Relaxed point defects in Sb2O2Ba5 (Pnma)

Each is one defect in a periodic cell, named by the atoms that it adds and removes. Nearby atoms may have rearranged, and its site needn't be the most stable one. Unless it was free, the lattice is the bulk crystal's, which may come from another functional.

One interstitial Sb atom (Ba40O16Sb17, charge +2, atomic moments summing to 0.4 μB), relaxed in r2SCAN:
73
Lattice="-7.5021 0 7.5974 7.5021 0 7.5974 0 22.2553 0" pbc="T T T"
O 0.014 11.102 0.036
Ba 0.161 3.426 0.239
O 0.158 21.802 0.243
Ba 0.111 8.135 0.256
O 0.069 16.461 0.481
Sb 0.373 19.821 0.717
Ba 1.916 11.166 1.947
Ba -1.927 11.299 1.962
Ba -0.99 16.692 2.794
Sb 0.053 19.894 3.653
Sb -0.049 2.553 3.764
Sb -0.105 8.698 3.822
O -3.772 11.539 3.849
Sb 0.054 13.6 3.776
Ba 3.542 19.285 3.814
O -3.744 21.986 3.863
Ba 3.514 14.507 3.963
Ba -3.891 14.334 4.183
Ba -3.902 19.105 4.152
O -4.044 5.625 4.353
O 3.615 5.642 4.495
Ba 1.031 5.646 4.76
Ba -1.839 0.22 5.736
Ba 1.945 0.224 5.735
Ba -5.617 11.087 5.687
Ba -1.881 11.136 5.743
Ba 1.886 11.09 5.684
Ba 5.605 11.129 5.708
Ba -5.555 22.225 5.714
Ba -2.718 5.66 6.571
Ba 4.615 5.712 6.821
O -0.125 5.628 7.074
Ba -0.069 14.312 7.176
Ba 0.011 19.182 7.153
Sb 3.865 13.806 7.486
Sb 3.697 19.737 7.46
O 0.06 22.085 7.539
Sb 3.828 2.456 7.648
Sb -3.715 2.565 7.648
Sb -3.759 8.712 7.614
O 0.008 11.457 7.589
Sb -3.556 19.913 7.628
Sb 3.683 8.817 7.717
Sb -3.708 13.731 7.691
Ba 0.157 8.041 7.843
Ba 0.214 3.306 7.896
O 0.211 16.77 7.899
Ba -4.927 16.861 8.405
Ba 2.623 16.724 8.8
Ba -1.837 11.397 9.534
Ba 1.866 11.522 9.498
Ba 1.881 22.049 9.495
Ba -1.748 22.201 9.519
Ba 5.51 22.179 9.541
Ba -5.437 0.283 9.613
Ba -1.248 16.731 9.933
O -3.735 16.848 10.725
O 4.043 16.749 10.959
Ba 3.841 3.281 11.187
Ba 3.835 8.005 11.18
Ba -3.527 8.103 11.172
Ba -3.397 3.34 11.285
Sb 0.038 8.812 11.323
O -3.721 10.848 11.399
Sb 0.038 19.636 11.39
Sb 0.095 2.428 11.463
Sb -0.05 13.892 11.536
O -3.643 22.15 11.45
Ba 0.877 5.689 12.343
Ba -1.805 22.101 13.312
Ba -1.29 17.408 13.882
O -0.293 5.705 14.626
Ba 0 13.96 15.16

One interstitial Sb atom (Ba40O16Sb17, charge -2, atomic moments summing to 0.4 μB), relaxed in r2SCAN:
73
Lattice="-7.5021 0 7.5974 7.5021 0 7.5974 0 22.2553 0" pbc="T T T"
O -0.001 11.474 0.005
Ba 0.006 3.156 0.177
Ba 0.023 7.988 0.196
O 0.211 16.684 0.598
Ba -1.871 11.362 1.927
Ba -0.951 16.68 2.851
Ba -3.578 7.94 3.649
Sb -0.102 2.316 3.664
Sb -0.032 8.819 3.684
O -3.721 11.502 3.84
O 3.773 11.493 3.82
O 3.717 21.972 3.772
Sb 0.074 13.617 3.867
Sb 0.019 19.753 3.852
Ba 3.634 14.267 4.042
Ba -3.906 19.08 4.038
Ba 3.602 19.107 4.001
Ba -3.865 14.284 4.071
Ba 0.587 5.57 4.321
O 3.078 5.518 4.36
O -3.808 5.568 4.407
Ba -1.918 0.023 5.686
Ba 5.582 0.03 5.674
Ba 1.844 0.071 5.658
Ba 1.909 11.013 5.712
Ba -1.845 11.088 5.743
Ba -5.592 11.173 5.737
Ba 4.587 5.537 6.455
O -0.19 5.52 6.651
Ba -2.771 5.513 6.842
Ba -0.081 14.259 7.353
Ba -0.123 19.107 7.355
Sb -3.928 2.372 7.519
Sb 3.791 13.614 7.543
Sb 3.727 19.755 7.5
Sb -3.812 8.708 7.579
O 0.036 11.487 7.6
Sb -3.648 13.637 7.593
Sb -3.712 19.731 7.553
O 7.443 21.856 7.558
O -0.024 21.992 7.562
Sb 3.757 2.427 7.657
Ba 0.198 3.274 7.749
Sb 3.785 8.66 7.707
Ba 0.25 7.631 7.96
O 0.264 16.701 8.17
Ba -4.746 16.68 8.573
Ba 2.799 16.68 8.563
Ba -5.67 22.052 9.446
Ba -5.592 11.297 9.498
Ba -1.828 11.254 9.539
Ba 1.893 11.27 9.521
Ba 5.578 22.011 9.487
Ba 1.849 22.1 9.468
Ba -1.906 22.151 9.478
Sb -1.174 5.285 10.144
Ba -1 16.671 10.364
O -3.537 16.699 10.792
O 4.007 16.685 10.797
Ba -3.504 7.673 10.999
Ba -3.704 3.254 11.052
Ba 3.854 3.216 11.193
Sb 0.014 2.368 11.417
Sb -0.017 19.741 11.387
O 3.715 21.86 11.389
Sb 0.105 8.827 11.488
Sb 0.058 13.65 11.452
Ba 1.064 5.617 12.534
Ba -1.864 11.078 13.302
Ba 1.836 22.192 13.276
O -0.345 5.569 14.731
Ba -0.197 19.069 14.916
Ba -0.154 14.274 14.957

One interstitial Ba atom (Ba41O16Sb16, charge +2), loosely relaxed in r2SCAN:
73
Lattice="-7.5021 0 7.5974 7.5021 0 7.5974 0 22.2553 0" pbc="T T T"
O 0.008 0.301 0.023
O 0.008 10.788 0.022
Ba 0.153 3.164 0.384
Ba 0.152 7.929 0.387
O 0.312 16.677 0.524
Ba -1.877 11.146 1.913
Ba 1.832 11.222 1.875
Ba 1.839 22.129 1.871
Ba -1.881 22.203 1.909
Ba -0.986 16.678 2.76
O 3.705 0.107 3.807
Ba 3.636 2.791 3.793
Ba 3.635 8.307 3.798
O 3.705 10.987 3.806
Sb -0.027 13.576 3.824
Sb -0.028 19.779 3.834
Sb -0.059 2.525 3.866
Sb -0.054 8.571 3.866
Ba -3.908 14.304 4.02
Ba 3.619 14.3 4.03
Ba -3.908 19.046 4.017
Ba 3.62 19.048 4.029
O -3.959 5.548 4.08
O 3.783 5.551 4.099
Ba 1.207 5.545 4.892
Ba -1.934 0.214 5.705
Ba -1.927 10.885 5.697
Ba 1.822 11.168 5.719
Ba 1.826 22.178 5.728
Ba -2.524 5.551 6.116
Ba 4.853 5.544 6.497
O -0.145 5.55 7.133
Ba -0.245 14.313 7.381
Ba -0.243 19.029 7.378
Sb 3.708 2.449 7.489
Sb 3.705 8.645 7.48
Sb -3.779 13.499 7.521
Sb -3.772 19.856 7.512
O -0.028 0.168 7.602
O -0.027 10.941 7.6
Sb 3.829 13.589 7.58
Sb 3.82 19.769 7.582
Ba 0.211 3.024 7.706
Ba 0.209 8.068 7.706
Sb -3.713 8.384 7.749
Sb -3.721 2.701 7.75
O 0.144 16.672 8.184
Ba -4.609 16.677 8.511
Ba 2.746 16.679 8.547
Ba -1.882 11.134 9.501
Ba 1.859 11.189 9.49
Ba -1.891 22.218 9.492
Ba 1.867 22.164 9.483
Ba -2.056 5.545 9.8
Ba -0.881 16.675 10.539
O -3.466 16.672 10.815
O 3.929 16.675 10.833
Ba 3.831 3.143 10.897
Ba 3.833 7.952 10.902
O 3.721 0.355 11.347
Sb -0.176 2.66 11.283
Sb -0.172 8.442 11.287
O 3.72 10.745 11.346
Sb 0.047 13.5 11.435
Sb 0.047 19.844 11.436
Ba 1.168 5.548 12.606
Ba -1.841 0.09 13.325
Ba 1.872 0.324 13.269
Ba 1.864 10.768 13.261
Ba -1.836 11 13.317
O -0.218 5.546 14.756
Ba -0.09 14.317 14.925
Ba -0.087 19.039 14.929

O in place of one Sb atom (Ba40O17Sb15, charge +1), relaxed in r2SCAN:
72
Lattice="-7.5021 0 7.5974 7.5021 0 7.5974 0 22.2553 0" pbc="T T T"
O 0.004 10.938 0.009
Ba 0.147 7.985 0.234
Ba 0.288 3.205 0.295
O 0.287 16.735 0.559
Ba 1.869 11.202 1.892
Ba -0.918 16.682 2.836
O -3.705 0.581 3.798
Sb -0.008 2.501 3.781
Ba -3.484 7.711 3.776
Sb -0.022 8.637 3.772
O 3.725 11.078 3.805
O -3.752 11.4 3.831
Sb 0.052 13.567 3.811
Sb 0.052 19.85 3.802
Ba -3.872 14.17 4.009
Ba 3.635 14.238 4.003
Ba -3.925 18.975 4.025
Ba 3.62 19.013 3.999
O 3.43 5.56 4.326
O -3.929 5.352 4.614
Ba 0.87 5.576 4.87
Ba -1.761 0.05 5.594
Ba 1.965 0.101 5.653
Ba -1.883 11.041 5.716
Ba 1.869 10.967 5.727
Ba 5.598 10.955 5.736
Ba -5.448 0.606 5.835
Ba 4.833 5.594 6.483
Ba -3.132 4.959 6.967
O -0.578 5.375 7.062
Ba -0.095 14.177 7.374
Ba -0.098 18.976 7.367
Sb 3.79 2.512 7.486
Sb 3.806 13.539 7.538
Sb 3.792 19.824 7.544
Sb -3.714 19.919 7.516
O -0.037 0.395 7.586
Sb -3.734 8.446 7.559
O -0.023 11.43 7.595
Sb -3.755 13.559 7.568
O -4.731 2.296 7.782
Ba 0.363 3.093 7.778
Sb 3.626 8.528 7.755
Ba -0.102 7.721 7.867
O 0.268 16.678 8.205
Ba 2.855 16.642 8.519
Ba -4.63 16.701 8.493
Ba -5.509 0.184 9.351
Ba 5.69 22.223 9.424
Ba -1.884 11.212 9.518
Ba 1.855 11.158 9.507
Ba 5.6 11.172 9.516
Ba -1.788 22.137 9.521
Ba 1.939 22.248 9.541
Ba -0.883 16.646 10.483
O -3.485 16.689 10.79
O 4.005 16.678 10.802
Ba 4.014 3.195 10.878
Ba -3.706 7.956 11.119
Sb -0.086 2.548 11.225
Ba -3.72 3.129 11.154
O -3.726 0.38 11.313
Sb -0.089 8.624 11.344
Sb 0.065 19.844 11.403
Sb 0.006 13.538 11.489
Ba 0.972 5.578 12.305
Ba -1.771 0.166 13.247
Ba 1.866 10.963 13.29
O -0.087 5.578 14.575
Ba -0.109 14.3 14.982
Ba -0.06 19.113 14.953
O -0.016 0.278 15.173

O in place of one Ba atom (Ba39O17Sb16, charge -2), relaxed in r2SCAN:
72
Lattice="-7.5021 0 7.5974 7.5021 0 7.5974 0 22.2553 0" pbc="T T T"
Ba 0.108 7.86 0.254
O 0.263 16.707 0.612
Ba -1.803 11.262 1.911
Ba 1.847 22.155 1.875
Ba -0.911 16.707 2.854
Sb -0.266 2.443 3.486
Sb 0.05 8.651 3.837
O -3.682 11.406 3.813
Sb 0.085 13.633 3.848
Sb 0.029 19.821 3.845
O 3.747 22.02 3.807
O 3.289 5.562 3.905
Ba -3.806 14.278 4.022
Ba 3.597 19.168 3.996
Ba 3.664 14.311 4.074
Ba -3.855 19.104 4.074
O -4.001 5.621 4.415
Ba 0.954 5.357 4.826
Ba -5.591 0.01 5.706
Ba -1.853 0.071 5.656
Ba 1.89 0.323 5.669
Ba -5.559 11.097 5.71
Ba -1.813 11.108 5.718
Ba 1.942 11.101 5.716
O 2.313 2.924 6.16
Ba -3.063 5.591 6.85
O -6.926 5.647 7.023
O -0.424 5.548 7.119
Ba -0.066 19.149 7.349
Ba -0.069 14.296 7.358
Sb -3.657 13.646 7.543
Sb 3.74 19.791 7.484
Sb 3.809 2.64 7.607
Sb 3.817 8.657 7.613
O -7.44 11.476 7.594
O 0.06 11.504 7.586
Sb 3.855 13.648 7.578
Sb -3.663 19.786 7.566
O 0.028 22.203 7.565
Sb -3.756 2.38 7.654
Ba -7.349 3.371 7.686
Sb -3.684 8.812 7.728
Ba 0.173 3.18 7.795
Ba 0.123 7.895 7.781
O 0.274 16.747 8.163
Ba -4.688 16.703 8.564
Ba 2.821 16.711 8.58
Ba -5.559 11.292 9.513
Ba -1.814 11.336 9.534
Ba 1.94 11.289 9.48
Ba 5.613 22.014 9.463
Ba 1.877 22.092 9.488
Ba -1.888 22.192 9.481
Ba -0.969 16.71 10.385
O -3.509 16.736 10.8
O 4.041 16.709 10.805
Ba 3.974 7.934 11.127
Ba 3.808 3.282 11.181
Sb 0.061 8.795 11.301
Sb 0.052 2.414 11.363
Ba -3.566 7.844 11.383
O -3.7 11.555 11.438
Sb 0.043 19.778 11.394
O 3.745 21.893 11.386
Ba -3.579 3.261 11.5
Sb 0.116 13.675 11.458
Ba 0.902 5.651 12.191
Ba -1.811 11.11 13.299
Ba -1.829 22.245 13.25
Ba -0.125 19.083 14.908
Ba -0.059 14.28 14.967
O -0.005 21.829 15.143

O in place of one Ba atom (Ba39O17Sb16, charge -4), loosely relaxed in r2SCAN:
72
Lattice="-7.5021 0 7.5974 7.5021 0 7.5974 0 22.2553 0" pbc="T T T"
O -0.007 21.793 0.01
Ba 0.111 8.113 0.141
O 0.239 16.637 0.621
Ba 1.867 0.048 1.892
Ba -1.837 11.299 1.937
Ba -0.971 16.678 2.835
O 2.817 5.508 3.689
Sb -0.154 2.327 3.754
Ba -3.7 3.217 3.755
Ba -3.628 7.828 3.767
Sb -0.066 8.818 3.774
O -3.704 11.581 3.827
Sb 0.127 13.652 3.838
Sb 0.068 19.719 3.803
O -3.763 21.829 3.846
O 3.746 21.857 3.837
O 3.804 11.583 3.858
Ba 3.624 19.13 4.025
Ba -3.87 14.31 4.083
Ba 3.669 14.289 4.071
Ba -3.895 19.109 4.094
Ba 0.523 5.543 4.481
Ba 4.302 7.252 4.465
O -4.193 5.534 4.578
Ba 1.856 0.034 5.702
Ba 1.957 11.029 5.726
Ba -5.536 11.165 5.723
Ba -1.818 11.199 5.706
Ba -1.868 22.169 5.705
Ba 5.626 22.23 5.723
Ba -5.618 0.045 5.785
O -0.106 5.596 7.028
O -6.705 5.858 6.99
Ba 6.518 4.056 7.212
Ba -4.209 5.539 7.232
Ba -0.119 19.071 7.323
Ba -0.072 14.269 7.363
Sb 3.803 19.713 7.537
Sb -3.612 8.847 7.606
O -7.434 11.338 7.609
O 0.073 11.521 7.593
Sb 3.857 13.645 7.569
Sb -3.666 13.683 7.602
Sb -3.712 19.698 7.605
O 0.011 21.744 7.59
Sb -3.554 2.255 7.681
Sb 3.552 2.361 7.696
Ba -0.018 3.28 7.734
Ba 0.011 7.874 7.728
Sb 3.83 8.664 7.766
O 0.272 16.663 8.194
Ba -4.728 16.685 8.629
Ba 2.8 16.697 8.598
Ba -5.518 11.19 9.54
Ba -1.828 11.267 9.538
Ba 1.947 11.292 9.489
Ba 1.876 22.016 9.496
Ba -1.856 22.052 9.539
Ba 5.61 22.129 9.495
Ba -0.967 16.695 10.408
O -3.489 16.694 10.817
O 4.001 16.694 10.822
Sb 0.136 2.271 11.329
Sb 0.142 8.877 11.336
Sb 0.082 13.665 11.481
Sb 0.056 19.701 11.498
Ba -3.431 3.471 11.595
Ba 0.559 5.603 11.981
O -1.866 5.217 12.739
Ba -1.835 11.123 13.302
Ba -0.077 14.259 15.004
Ba -0.102 19.108 15.008

O in place of one Ba atom (Ba39O17Sb16, charge -3, atomic moments summing to 0.6 μB), relaxed in r2SCAN:
72
Lattice="-7.5021 0 7.5974 7.5021 0 7.5974 0 22.2553 0" pbc="T T T"
Ba 0.069 7.86 0.256
O 0.263 16.683 0.602
Ba -1.825 11.288 1.906
Ba -1.843 21.888 1.893
Ba -0.921 16.727 2.839
Sb -0.308 2.349 3.416
Ba -3.522 7.938 3.573
Sb 0.03 8.727 3.82
O -3.702 11.434 3.815
Sb 0.081 13.65 3.849
O -3.722 21.787 3.839
O 3.164 5.63 3.851
Sb 0.126 19.757 3.893
Ba -3.828 14.279 4.033
Ba 3.638 19.204 4.009
Ba 3.856 3.345 4.146
Ba 3.654 14.324 4.076
Ba -3.859 19.086 4.116
O -3.96 5.649 4.467
Ba 0.772 5.333 4.636
Ba 1.893 0.423 5.648
O 1.698 3.034 5.58
Ba -1.831 0.04 5.693
Ba -5.571 11.105 5.714
Ba -1.829 11.146 5.72
Ba 1.936 11.135 5.72
Ba -5.575 22.229 5.704
Ba -3.056 5.567 6.917
O -0.434 5.602 7.047
Ba -0.091 14.318 7.351
Ba -0.011 19.196 7.384
Sb 3.795 19.732 7.485
O -7.443 21.733 7.549
Sb -3.752 2.336 7.611
Sb 3.81 8.71 7.624
O -7.457 11.49 7.587
O 0.049 11.513 7.588
Sb -3.665 13.67 7.552
Sb 3.852 13.655 7.576
Sb -3.594 19.751 7.603
O 0.076 22.122 7.584
Ba -7.371 3.322 7.684
Ba 0.37 3.274 7.733
Ba 0.156 7.901 7.713
Sb -3.707 8.833 7.701
Sb 4.072 2.411 7.851
O 0.287 16.731 8.171
Ba -4.698 16.727 8.6
Ba 2.824 16.713 8.591
Ba -1.833 0.016 9.514
Ba -5.569 11.317 9.501
Ba -1.83 11.338 9.527
Ba 1.933 11.293 9.474
Ba -5.593 22.117 9.459
Ba 1.974 22.13 9.463
Ba -0.964 16.735 10.376
O -3.494 16.725 10.815
O 4.038 16.681 10.818
Ba 3.84 3.254 11.244
Sb 0.064 8.776 11.296
Sb 0.123 2.428 11.412
Ba -3.639 7.87 11.389
O -3.71 11.551 11.432
Sb 0.101 13.682 11.434
Sb 0.088 19.757 11.376
O -3.713 22.018 11.423
Ba 0.943 5.636 12.245
Ba -1.831 0.028 13.32
Ba -1.827 11.112 13.295
O 0.515 5.65 14.655
Ba -0.119 19.07 14.867
Ba -0.081 14.284 14.962

O in place of one Ba atom (Ba39O17Sb16, charge -5, atomic moments summing to 0.2 μB), relaxed in r2SCAN:
72
Lattice="-7.5021 0 7.5974 7.5021 0 7.5974 0 22.2553 0" pbc="T T T"
Ba 0.071 8.295 0.338
O 0.285 16.604 0.589
Ba -1.777 22.236 1.887
Ba -1.812 11.291 2.028
O 2.708 5.492 2.845
Ba -0.981 16.671 2.767
Sb 0.206 19.641 3.763
O -3.675 21.805 3.821
Sb 0.063 2.169 3.907
Sb 0.085 8.91 3.892
O -3.667 11.591 3.886
Sb 0.176 13.673 3.885
Ba -3.722 3.372 4.016
Ba 0.412 5.49 3.996
Ba -3.834 19.12 4.041
Ba -3.726 7.545 4.095
Ba -3.853 14.299 4.12
Ba 3.753 14.28 4.121
Ba 3.777 19.137 4.058
O -4.63 5.461 4.961
Ba -5.554 0.108 5.724
Ba -5.504 11.077 5.744
Ba -1.768 22.11 5.674
Ba 1.984 22.156 5.7
Ba 2.009 11.122 5.781
Ba -1.781 11.155 5.764
O 0.341 5.559 6.573
Ba -0.077 19.017 7.289
Ba -0.064 14.253 7.399
Ba 0.164 3.301 7.487
Ba 5.103 5.328 7.498
Ba 0.192 7.725 7.526
Sb -3.404 2.254 7.599
Sb 3.655 2.258 7.639
O 0.105 11.541 7.638
Sb -3.632 13.646 7.638
Sb 3.935 13.622 7.616
Sb -3.641 19.651 7.554
Sb 3.97 19.674 7.558
O 0.1 21.626 7.567
O -7.397 21.795 7.585
Sb -3.588 8.71 7.686
Sb 3.85 8.706 7.719
O -7.402 11.257 7.656
Ba -4.885 5.332 7.796
O 0.322 16.626 8.231
Ba 2.86 16.689 8.565
Ba -4.7 16.694 8.729
Ba -5.523 0.007 9.464
Ba 1.988 11.222 9.536
Ba 1.968 22.024 9.461
Ba -1.754 22.059 9.497
Ba -1.754 11.19 9.566
Ba -5.473 11.255 9.597
Ba -0.843 16.683 10.477
O 3.993 16.664 10.808
O -3.359 16.668 10.882
Sb 0.153 2.28 11.136
Sb 0.161 8.781 11.339
Ba -3.534 3.505 11.403
Ba -3.517 7.4 11.448
O -3.622 21.832 11.415
O -3.634 11.561 11.475
Sb 0.129 13.594 11.514
Sb 0.147 19.702 11.498
Ba 0.202 5.471 12.367
O -2.426 5.449 12.572
Ba -1.743 0.159 13.302
Ba -1.786 11.04 13.31
O 0.126 5.923 14.911
Ba -0.02 14.229 15.015
Ba -0.007 19.135 14.994

Sb in place of one O atom (Ba40O15Sb17, charge -1), relaxed in r2SCAN:
72
Lattice="-7.5021 0 7.5974 7.5021 0 7.5974 0 22.2553 0" pbc="T T T"
Ba -0.001 2.484 0.278
Ba 0 8.642 0.28
O 0.185 16.691 0.507
Ba -1.875 11.483 1.975
Ba -1.877 21.896 1.971
Ba -1.062 16.69 2.717
Ba -3.526 3.193 3.6
Ba -3.527 7.937 3.6
Sb 0.013 2.198 3.827
Sb 0.011 8.925 3.83
Sb 0.107 13.75 3.837
Sb 0.108 19.63 3.836
Ba -3.947 14.335 4.045
Ba -3.948 19.047 4.047
Ba 3.68 14.323 4.095
Ba 3.679 19.059 4.095
Ba 0.634 5.561 4.224
O -4.001 5.565 4.399
O 3.352 5.563 4.38
Ba -5.577 11.132 5.652
Ba 1.902 11.175 5.716
Ba -1.843 11.254 5.699
Ba -1.847 22.13 5.702
Ba 1.905 22.207 5.719
Ba -5.574 22.25 5.653
Ba 4.606 5.56 6.662
O -0.528 5.561 6.759
Ba -3.291 5.562 6.9
Ba -0.136 14.329 7.34
Ba -0.136 19.053 7.341
Sb -3.705 13.725 7.527
Sb -3.707 19.656 7.529
Sb -3.655 2.225 7.599
Ba 0.005 3.261 7.593
Ba 0.006 7.862 7.593
Sb -3.656 8.901 7.599
O -7.481 11.397 7.585
O 0.026 11.563 7.574
Sb 3.825 13.637 7.564
Sb 3.826 19.745 7.563
O 0.026 21.82 7.573
O -7.48 21.983 7.585
Sb 3.72 2.41 7.66
Sb 3.719 8.719 7.659
Sb -6.809 5.564 8.122
O 0.269 16.692 8.207
Ba 2.798 16.691 8.506
Ba -4.789 16.694 8.704
Ba -1.835 11.334 9.483
Ba 1.867 11.264 9.464
Ba -5.545 11.483 9.504
Ba -5.54 21.896 9.501
Ba -1.837 22.044 9.48
Ba 1.867 22.114 9.464
Ba -0.917 16.692 10.437
O 3.907 16.691 10.772
O -3.442 16.691 10.867
Ba -3.777 3.219 11.084
Ba -3.777 7.907 11.085
Sb -0.076 2.441 11.287
Sb -0.075 8.689 11.283
O -3.728 11.5 11.409
O 3.745 11.491 11.39
Sb 0.044 13.611 11.44
Sb 0.043 19.769 11.442
O -3.727 21.879 11.409
O 3.745 21.888 11.39
Ba 0.945 5.559 12.286
Ba -1.89 0.006 13.246
Ba -1.889 11.118 13.245
Ba -0.104 14.303 14.9
Ba -0.102 19.079 14.897

Sb in place of one O atom (Ba40O15Sb17, charge -2, atomic moments summing to 0.2 μB), relaxed in r2SCAN:
72
Lattice="-7.5021 0 7.5974 7.5021 0 7.5974 0 22.2553 0" pbc="T T T"
Ba 0.023 2.46 0.262
Ba 0.022 8.666 0.266
O 0.202 16.69 0.539
Ba -1.875 11.488 1.978
Ba -1.876 21.892 1.975
Ba -1.028 16.693 2.753
Ba -3.585 3.194 3.63
Ba -3.584 7.934 3.632
Sb 0.012 2.21 3.802
Sb 0.011 8.918 3.805
O -3.74 11.563 3.806
Sb 0.117 13.74 3.835
Sb 0.117 19.636 3.833
O -3.74 21.817 3.806
Ba -3.932 14.341 4.073
Ba 3.677 14.325 4.115
Ba -3.931 19.039 4.071
Ba 3.677 19.056 4.113
Ba 0.61 5.56 4.209
O -4.117 5.565 4.335
O 3.28 5.562 4.473
Ba 1.914 -0.001 5.721
Ba 1.914 11.129 5.722
Ba -5.566 11.192 5.669
Ba -1.828 11.242 5.703
Ba -1.829 22.14 5.702
Ba -5.567 22.189 5.668
O -0.547 5.563 6.606
Ba 4.494 5.562 6.762
Ba -3.408 5.561 6.894
Ba -0.106 14.33 7.312
Ba -0.104 19.053 7.313
Sb -3.671 13.738 7.546
Sb -3.672 19.639 7.546
Sb -3.659 2.194 7.592
Sb -3.659 8.934 7.592
O -7.475 11.438 7.591
O 0.038 11.61 7.574
Sb 3.836 13.656 7.558
Sb 3.834 19.721 7.557
O 0.038 21.775 7.573
O -7.475 21.943 7.591
Sb 3.723 2.37 7.698
Ba -0.098 3.347 7.653
Ba -0.098 7.778 7.654
Sb 3.723 8.761 7.7
Sb -6.942 5.564 7.889
O 0.285 16.692 8.187
Ba 2.801 16.692 8.55
Ba -4.779 16.691 8.697
Ba 1.873 11.307 9.472
Ba -1.821 11.367 9.495
Ba -5.524 11.464 9.513
Ba -5.525 21.916 9.513
Ba -1.821 22.015 9.493
Ba 1.875 22.073 9.472
Ba -0.945 16.692 10.392
O 3.954 16.689 10.793
O -3.46 16.689 10.856
Ba -3.624 3.344 11.021
Ba -3.624 7.781 11.021
Sb -0.001 2.302 11.335
Sb -0.001 8.828 11.337
O -3.716 11.569 11.418
O -3.715 21.813 11.418
Sb 0.064 13.666 11.458
Sb 0.064 19.712 11.458
Ba 0.79 5.562 12.071
Ba -1.883 22.236 13.25
Ba -1.884 11.146 13.251
Ba -0.106 14.308 14.912
Ba -0.106 19.073 14.913

Sb in place of one Ba atom (Ba39O16Sb17, charge +1), loosely relaxed in r2SCAN:
72
Lattice="-7.5021 0 7.5974 7.5021 0 7.5974 0 22.2553 0" pbc="T T T"
O 0.004 10.847 0.022
Ba 0.014 3.107 0.085
Ba 0.107 8.008 0.259
O 0.244 16.721 0.576
Ba -1.655 22.139 1.847
Ba -1.891 11.218 1.931
Ba 1.872 11.18 1.898
Sb 2.089 0.46 2.134
Ba -0.918 16.665 2.882
Sb 0.236 2.335 3.597
Ba -3.599 7.812 3.647
O -3.702 0.374 3.799
Sb -0.07 8.64 3.795
O -3.757 11.473 3.829
Sb 0.084 13.575 3.803
Ba 3.55 19.113 3.864
Sb 0.021 19.807 3.871
Ba 3.631 14.37 4.011
Ba -3.876 18.979 4.048
Ba -3.888 14.202 4.058
O 3.46 5.629 4.425
O -3.952 5.45 4.48
Ba 0.908 5.541 4.713
Ba -1.884 0.078 5.648
Ba -1.882 11.047 5.706
Ba 1.881 10.987 5.691
Ba 5.618 10.955 5.722
Ba 1.832 0.045 5.777
Ba -5.625 0.04 5.892
Ba 4.659 5.669 6.687
Ba -2.907 5.447 6.791
O -0.323 5.47 6.971
Ba -0.104 14.19 7.361
Ba -0.084 18.957 7.355
Sb 3.816 13.574 7.502
Sb 3.802 19.796 7.508
O -0.002 0.357 7.595
Sb 3.731 2.479 7.587
Sb -3.746 8.613 7.575
O -0.017 11.425 7.582
Sb -3.754 13.564 7.602
Sb -3.628 19.782 7.554
Ba 0.088 7.837 7.801
Sb 3.654 8.674 7.76
Sb -3.902 2.361 7.9
Ba 0.205 3.098 7.899
O 0.286 16.661 8.192
Ba 2.868 16.639 8.521
Ba -4.667 16.67 8.491
Ba -1.797 22.146 9.427
Ba -1.868 11.224 9.511
Ba 1.859 11.258 9.498
Ba 1.987 22.184 9.583
Ba -0.92 16.68 10.438
O -3.526 16.744 10.785
O 4.016 16.683 10.809
Ba 3.827 3.061 11.083
Ba -3.642 8.043 11.131
O -3.975 0.311 11.16
Ba -3.519 3.28 11.298
Sb -0.007 8.655 11.295
Sb 0.028 2.452 11.367
O -3.761 10.796 11.384
Sb 0.048 19.814 11.447
Sb -0.031 13.584 11.503
Ba 0.929 5.595 12.371
Ba -1.923 0.137 13.201
Ba 1.852 10.995 13.287
O -0.281 5.588 14.582
O -0.196 0.334 14.976
Ba -0.135 14.329 14.986
Ba -0.102 19.072 15.008

Sb in place of one Ba atom (Ba39O16Sb17, charge +3), relaxed in r2SCAN:
72
Lattice="-7.5021 0 7.5974 7.5021 0 7.5974 0 22.2553 0" pbc="T T T"
O -0.016 10.655 0.029
Ba 0.016 3.124 0.21
Ba 0.034 8.003 0.205
O 0.258 16.694 0.599
Ba -1.808 11.136 1.973
Ba -1.827 22.242 1.975
Ba -0.862 16.695 2.919
Sb -0.013 8.545 3.747
Sb -0.034 2.583 3.751
Sb 0.061 13.521 3.833
Sb 0.053 19.862 3.841
Ba -3.862 14.342 4.032
Ba 3.643 14.323 4.014
Ba -3.874 19.045 4.033
Ba 3.635 19.051 4.014
O -4.257 5.562 4.407
O 3.983 5.569 4.888
Ba 1.109 5.558 4.955
Ba -5.588 0.212 5.713
Ba -1.876 0.238 5.711
Ba 1.851 0.222 5.655
Ba -5.569 10.912 5.707
Ba -1.857 10.887 5.708
Ba 1.867 10.907 5.65
Ba -2.849 5.562 6.541
Sb 4.551 5.568 6.764
O 6.509 5.563 6.803
O -0.284 5.563 6.983
Ba -0.105 14.323 7.349
Ba -0.117 19.058 7.355
Sb 3.767 2.914 7.504
Sb 3.79 8.225 7.499
O 0.045 0.355 7.602
O 7.466 0.472 7.629
O 0.061 10.774 7.599
Sb 3.803 13.471 7.556
Sb -3.705 13.56 7.551
Sb -3.722 19.823 7.552
Sb 3.788 19.91 7.555
Sb -3.804 2.533 7.69
Sb -3.784 8.599 7.69
Ba -0.011 3.166 7.852
Ba 0 7.958 7.851
O 0.315 16.691 8.153
Ba -4.628 16.69 8.525
Ba 2.914 16.691 8.467
Ba -5.607 0.059 9.499
Ba -5.591 11.07 9.494
Ba -1.853 11.161 9.473
Ba 1.859 11.173 9.535
Ba -1.872 22.218 9.472
Ba 1.841 22.202 9.538
Ba -0.869 16.688 10.449
O -3.474 16.687 10.831
O 4.035 16.693 10.787
Ba -3.515 3.112 11.227
Ba 3.801 3.201 11.183
Ba 3.815 7.924 11.182
Ba -3.502 8.017 11.225
O 3.749 0.375 11.342
Sb 0.011 2.434 11.322
Sb 0.026 8.693 11.32
O 3.768 10.736 11.34
O -3.71 0.429 11.408
O -3.694 10.707 11.408
Sb 0.064 13.553 11.445
Sb 0.046 19.826 11.443
Ba 0.711 5.562 12.28
Ba -1.811 0.124 13.267
Ba -1.791 11.007 13.263
Ba -0.086 14.338 14.988
Ba -0.093 19.046 14.986
